Relaxed structures: In0.1875Ga0.8125Sb/Al0.25Ga0.75As0.375Sb0.625 on AlAs0.25Sb0.75(001)

Each layer is strained to the substrate's lattice, and an alloy is one quasirandom cell.

Bulk In0.1875Ga0.8125Sb, strained in its (001) plane (In0.1875Ga0.8125Sb), relaxed in r2SCAN+rVV10:
{"group": "Pmm2", "cell": {"a": 8.542, "b": 8.542, "c": 12.651}, "sites": [["Ga", "1a", 0, 0, 0.0629], ["Ga", "1a", 0, 0, 0.5635], ["Ga", "1b", 0, 0.5, 0.0623], ["Ga", "1b", 0, 0.5, 0.5632], ["Ga", "1d", 0.5, 0.5, 0.0618], ["Ga", "4i", 0.2431, 0.2525, 0.3104], ["Ga", "4i", 0.2444, 0.2517, 0.8146], ["In", "1c", 0.5, 0, 0.0628], ["In", "1c", 0.5, 0, 0.5621], ["In", "1d", 0.5, 0.5, 0.5622], ["Sb", "2e", 0.2381, 0, 0.1921], ["Sb", "2e", 0.2404, 0, 0.6939], ["Sb", "2f", 0.2388, 0.5, 0.6921], ["Sb", "2f", 0.2481, 0.5, 0.185], ["Sb", "2g", 0, 0.2498, 0.9413], ["Sb", "2g", 0, 0.2516, 0.4401], ["Sb", "2h", 0.5, 0.2501, 0.4237], ["Sb", "2h", 0.5, 0.2596, 0.9314]]}

Bulk Al0.25Ga0.75As0.375Sb0.625, strained in its (001) plane (4 Al, 6 As, 12 Ga and 10 Sb atoms), relaxed in r2SCAN+rVV10:
32
Lattice="8.5419 0 0 0 8.5419 0 0 0 11.7196" pbc="T T T"
Ga 8.541 4.39 0.686
Ga 4.273 4.271 0.79
Ga 8.537 8.44 0.84
Ga 4.275 8.528 0.936
As 2.105 8.502 2.249
Sb 2.104 4.293 2.251
Sb 6.438 4.297 2.252
As 6.435 8.506 2.256
Al 2.018 2.016 3.64
Ga 6.506 2.034 3.639
Ga 2.134 6.495 3.72
Ga 6.408 6.498 3.724
Sb 4.275 2.106 5.087
As 8.538 2.101 5.071
As 4.274 6.447 5.07
As 8.539 6.437 5.063
Al 8.54 4.281 6.369
Al 8.539 8.531 6.408
Ga 4.278 4.396 6.493
Ga 4.278 8.426 6.543
Sb 2.105 4.322 7.998
Sb 6.44 4.311 8.012
Sb 2.103 8.504 8.001
Sb 6.442 8.507 8.014
Al 2.138 2.128 9.496
Ga 6.405 2.124 9.501
Ga 2.028 6.429 9.606
Ga 6.516 6.426 9.61
Sb 8.535 2.114 11.045
As 0 6.445 11.046
Sb 4.273 6.432 11.043
Sb 4.278 2.099 11.052

A superlattice of the two layers (5 Al, 11 As, 39 Ga, 4 In and 37 Sb atoms), relaxed in r2SCAN:
96
Lattice="8.5419 0 0 0 8.5419 0 0 0 36.5584" pbc="T T T"
Ga 0 4.279 0.684
Ga 4.274 4.364 0.701
In -0.001 8.531 0.771
Ga 4.275 8.452 0.785
Sb 2.152 4.288 2.272
Sb 6.393 4.291 2.274
Sb 2.236 8.524 2.413
Sb 6.309 8.521 2.417
Ga 2.203 2.167 3.875
Ga 6.342 2.168 3.875
Ga 2.178 6.373 3.912
Ga 6.369 6.372 3.915
Sb 0.002 2.145 5.32
Sb 0.003 6.395 5.373
Sb 4.272 2.155 5.536
Sb 4.272 6.384 5.542
In 0.001 0.015 7.1
Ga 4.271 -0.001 7.108
In 0.002 4.255 7.115
Ga 4.272 4.269 7.112
Sb 2.223 0.003 8.78
Sb 6.32 0.003 8.779
Sb 2.239 4.267 8.759
Sb 6.305 4.267 8.758
Ga 2.193 2.153 10.322
Ga 6.351 2.153 10.322
Ga 2.192 6.388 10.318
Ga 6.353 6.388 10.317
Sb 0.001 2.225 11.793
Sb 0.001 6.315 11.791
Sb 4.272 2.143 11.949
Sb 4.272 6.4 11.95
In 0 8.541 13.441
Ga 4.272 0.004 13.487
Ga 0.001 4.271 13.463
Ga 4.271 4.269 13.517
Sb 2.214 0.005 15.102
Sb 6.329 0.006 15.102
Sb 2.126 4.269 15.065
Sb 6.416 4.268 15.065
Ga 2.145 2.132 16.644
Ga 6.397 2.132 16.645
Ga 2.161 6.414 16.627
Ga 6.381 6.413 16.626
Sb 8.54 6.452 18.139
Sb 0 2.1 18.189
Sb 4.27 2.12 18.212
Sb 4.272 6.422 18.213
Ga 0.002 4.302 19.627
Ga 4.27 4.271 19.704
Ga 4.272 0.001 19.828
Ga 8.54 8.517 19.801
Sb 2.11 4.28 21.193
Sb 6.431 4.281 21.188
As 2.118 8.522 21.196
As 6.421 8.528 21.197
Al 2.035 2.021 22.614
Ga 6.486 2.039 22.612
Ga 2.128 6.495 22.663
Ga 6.41 6.498 22.66
As 8.536 2.102 24.032
As 4.273 6.448 24.027
As 8.536 6.438 24.022
Sb 4.272 2.11 24.081
Al 8.538 4.282 25.349
Al 8.537 8.531 25.381
Ga 4.277 4.407 25.478
Ga 4.277 8.42 25.523
Sb 2.102 4.322 26.991
Sb 6.44 4.312 27.004
Sb 2.098 8.503 26.986
Sb 6.444 8.504 27
Al 2.135 2.124 28.496
Ga 6.404 2.119 28.501
Ga 2.023 6.432 28.607
Ga 6.518 6.429 28.612
Sb 4.276 2.088 30.061
Sb 8.534 2.113 30.058
Sb 4.271 6.44 30.053
As 8.541 6.445 30.06
Ga 8.54 4.391 31.432
Ga 4.272 4.271 31.511
Ga 8.536 8.438 31.589
Ga 4.274 8.525 31.696
Sb 2.115 4.292 32.991
Sb 6.426 4.299 32.992
As 2.094 8.498 33.024
As 6.444 8.5 33.03
Al 2.013 2.028 34.403
Ga 6.514 2.046 34.4
Ga 2.141 6.476 34.498
Ga 6.4 6.48 34.506
Sb 4.275 2.096 35.841
As 8.538 2.182 35.833
As 0.001 6.351 35.832
As 4.27 6.45 35.878
